Relaxed crystal structures

Na2V6O15 (P21/m), relaxed in r2SCAN+U:
{"group": "P2_1/m", "cell": {"a": 10.231, "b": 3.602, "c": 15.231, "beta": 106.14}, "sites": [["Na", "2e", 0.0929, 0.25, 0.2332], ["Na", "2e", 0.405, 0.25, 0.2655], ["V", "2e", 0.5178, 0.25, 0.912], ["V", "2e", 0.6246, 0.25, 0.5375], ["V", "2e", 0.7389, 0.25, 0.1356], ["V", "2e", 0.7627, 0.25, 0.3762], ["V", "2e", 0.8713, 0.25, 0.9626], ["V", "2e", 0.9792, 0.25, 0.5865], ["O", "2e", 0.0799, 0.25, 0.0094], ["O", "2e", 0.181, 0.25, 0.6164], ["O", "2e", 0.3172, 0.25, 0.8866], ["O", "2e", 0.4208, 0.25, 0.4924], ["O", "2e", 0.5127, 0.25, 0.0654], ["O", "2e", 0.5385, 0.25, 0.8108], ["O", "2e", 0.6032, 0.25, 0.3711], ["O", "2e", 0.664, 0.25, 0.648], ["O", "2e", 0.7069, 0.25, 0.9785], ["O", "2e", 0.7534, 0.25, 0.2492], ["O", "2e", 0.7928, 0.25, 0.5168], ["O", "2e", 0.837, 0.25, 0.8522], ["O", "2e", 0.8942, 0.25, 0.1287], ["O", "2e", 0.9558, 0.25, 0.6868], ["O", "2e", 0.9909, 0.25, 0.4366]]}

Na3V5O12 (P-1), relaxed in r2SCAN+U:
{"group": "P-1", "cell": {"a": 10.672, "b": 10.683, "c": 10.692, "alpha": 109.63, "beta": 109.37, "gamma": 109.22}, "sites": [["Na", "2i", 0.1247, 0.2496, 0.3764], ["Na", "2i", 0.1255, 0.8744, 0.25], ["Na", "2i", 0.249, 0.1249, 0.8736], ["Na", "2i", 0.249, 0.6259, 0.3746], ["Na", "2i", 0.3728, 0.6241, 0.7492], ["Na", "2i", 0.3744, 0.7499, 0.1236], ["V", "1a", 0, 0, 0], ["V", "1b", 0, 0, 0.5], ["V", "1c", 0, 0.5, 0], ["V", "1d", 0.5, 0, 0], ["V", "1e", 0.5, 0.5, 0], ["V", "1f", 0.5, 0, 0.5], ["V", "1g", 0, 0.5, 0.5], ["V", "1h", 0.5, 0.5, 0.5], ["V", "2i", 0.1242, 0.374, 0.7502], ["V", "2i", 0.1254, 0.7508, 0.8741], ["V", "2i", 0.2472, 0.8735, 0.6233], ["V", "2i", 0.2512, 0.3765, 0.1256], ["V", "2i", 0.3748, 0.1232, 0.2487], ["V", "2i", 0.3766, 0.2511, 0.6253], ["O", "2i", 0.006, 0.3955, 0.3106], ["O", "2i", 0.0083, 0.6112, 0.1952], ["O", "2i", 0.0842, 0.1871, 0.696], ["O", "2i", 0.0835, 0.8969, 0.8884], ["O", "2i", 0.1013, 0.9158, 0.6103], ["O", "2i", 0.1077, 0.1942, 0.9958], ["O", "2i", 0.1109, 0.4112, 0.6047], ["O", "2i", 0.1122, 0.6995, 0.0053], ["O", "2i", 0.1884, 0.0835, 0.1942], ["O", "2i", 0.1935, 0.6861, 0.5832], ["O", "2i", 0.1948, 0.1074, 0.4955], ["O", "2i", 0.1948, 0.5077, 0.1114], ["O", "2i", 0.2997, 0.8868, 0.4923], ["O", "2i", 0.3057, 0.4164, 0.3116], ["O", "2i", 0.3066, 0.5062, 0.8954], ["O", "2i", 0.3116, 0.8053, 0.9142], ["O", "2i", 0.3893, 0.9925, 0.3046], ["O", "2i", 0.3907, 0.3972, 0.5839], ["O", "2i", 0.3926, 0.0051, 0.8058], ["O", "2i", 0.3974, 0.3902, 0.0843], ["O", "2i", 0.415, 0.1092, 0.1024], ["O", "2i", 0.4158, 0.3059, 0.8109], ["O", "2i", 0.4917, 0.8051, 0.3886], ["O", "2i", 0.4953, 0.6946, 0.6071]]}

NaV4O8 (P41), relaxed in r2SCAN+U:
{"group": "P4_1", "cell": {"a": 9.817, "c": 6.033}, "sites": [["Na", "4a", 0.5755, 0.958, 0], ["V", "4a", 0.1708, 0.8519, 0.0032], ["V", "4a", 0.6734, 0.6473, 0.0078], ["V", "4a", 0.8354, 0.1502, 0.0118], ["V", "4a", 0.3329, 0.3495, 0.0138], ["O", "4a", 0.2186, 0.6617, 0.0116], ["O", "4a", 0.8535, 0.6868, 0.0105], ["O", "4a", 0.788, 0.3329, 0.0031], ["O", "4a", 0.1491, 0.3132, -0.0027], ["O", "4a", 0.1666, 0.0474, 0.0072], ["O", "4a", 0.475, 0.6681, 0.0099], ["O", "4a", 0.8319, 0.96, 0.0118], ["O", "4a", 0.5249, 0.3354, 0.0054]]}

NaV4O8 (P-1), relaxed in r2SCAN+U:
{"group": "P-1", "cell": {"a": 7.167, "b": 14.093, "c": 6.007, "alpha": 77.75, "beta": 77.98, "gamma": 88.63}, "sites": [["Na", "2i", 0.0815, 0.9574, 0.2542], ["Na", "2i", 0.0994, 0.5235, 0.2166], ["V", "2i", 0.4938, 0.0916, 0.8265], ["V", "2i", 0.5118, 0.094, 0.3304], ["V", "2i", 0.5036, 0.5925, 0.8268], ["V", "2i", 0.5108, 0.5934, 0.3273], ["V", "2i", 0.8173, 0.2529, 0.9174], ["V", "2i", 0.8175, 0.2565, 0.4183], ["V", "2i", 0.8243, 0.7589, 0.9136], ["V", "2i", 0.8275, 0.7522, 0.419], ["O", "2i", 0.3576, 0.9767, 0.9254], ["O", "2i", 0.3618, 0.9747, 0.4181], ["O", "2i", 0.3577, 0.4775, 0.924], ["O", "2i", 0.3604, 0.4764, 0.4194], ["O", "2i", 0.0466, 0.1754, 0.8959], ["O", "2i", 0.0465, 0.1759, 0.4043], ["O", "2i", 0.0355, 0.6788, 0.9034], ["O", "2i", 0.0299, 0.6727, 0.4032], ["O", "2i", 0.7, 0.1839, 0.7332], ["O", "2i", 0.6897, 0.1886, 0.23], ["O", "2i", 0.6982, 0.6868, 0.7357], ["O", "2i", 0.6978, 0.6871, 0.2278], ["O", "2i", 0.6356, 0.3575, 0.9117], ["O", "2i", 0.6269, 0.3542, 0.4166], ["O", "2i", 0.6365, 0.8529, 0.9152], ["O", "2i", 0.6323, 0.8505, 0.4154]]}

NaV4O8 (I-4), relaxed in r2SCAN+U:
{"group": "I-4", "cell": {"a": 13.841, "c": 6.001}, "sites": [["Na", "8g", 0.3073, 0.7439, 0.1335], ["V", "8g", 0.9981, 0.8415, 0.1312], ["V", "8g", 0.9876, 0.8408, 0.624], ["V", "8g", 0.6577, 0.0271, 0.623], ["V", "8g", 0.6587, 0.024, 0.1233], ["O", "8g", 0.9095, 0.7256, 0.1253], ["O", "8g", 0.906, 0.7223, 0.6259], ["O", "8g", 0.0958, 0.9245, 0.1145], ["O", "8g", 0.1004, 0.9253, 0.6304], ["O", "8g", 0.7674, 0.9452, 0.626], ["O", "8g", 0.7671, 0.9464, 0.1264], ["O", "8g", 0.5522, 0.1036, 0.6256], ["O", "8g", 0.5544, 0.1066, 0.1252]]}

NaV4O8 (I-4), relaxed in r2SCAN:
{"group": "I-4", "cell": {"a": 14.195, "c": 5.679}, "sites": [["Na", "8g", 0.2877, 0.701, 0.1301], ["V", "8g", 1.0161, 0.8403, 0.124], ["V", "8g", 1.0086, 0.8431, 0.626], ["V", "8g", 0.6562, 0.0154, 0.6245], ["V", "8g", 0.6583, 0.0183, 0.1257], ["O", "8g", 0.925, 0.7284, 0.1272], ["O", "8g", 0.9234, 0.7289, 0.6225], ["O", "8g", 0.1021, 0.938, 0.1229], ["O", "8g", 0.1018, 0.9371, 0.6264], ["O", "8g", 0.772, 0.9281, 0.623], ["O", "8g", 0.7714, 0.9286, 0.1271], ["O", "8g", 0.5587, 0.1023, 0.6241], ["O", "8g", 0.5592, 0.1032, 0.126]]}

NaV4O8 (C2/m), relaxed in r2SCAN+U:
{"group": "C2/m", "cell": {"a": 12.203, "b": 3.745, "c": 6.413, "beta": 106.96}, "sites": [["Na", "2b", 0, 0.5, 0], ["V", "4i", 0.7995, 0, 0.7176], ["V", "4i", 0.8983, 0, 0.3161], ["O", "4i", 0.8656, 0, 0.987], ["O", "4i", 0.7354, 0, 0.3489], ["O", "4i", 0.9424, 0, 0.6375], ["O", "4i", 0.6347, 0, 0.7072]]}
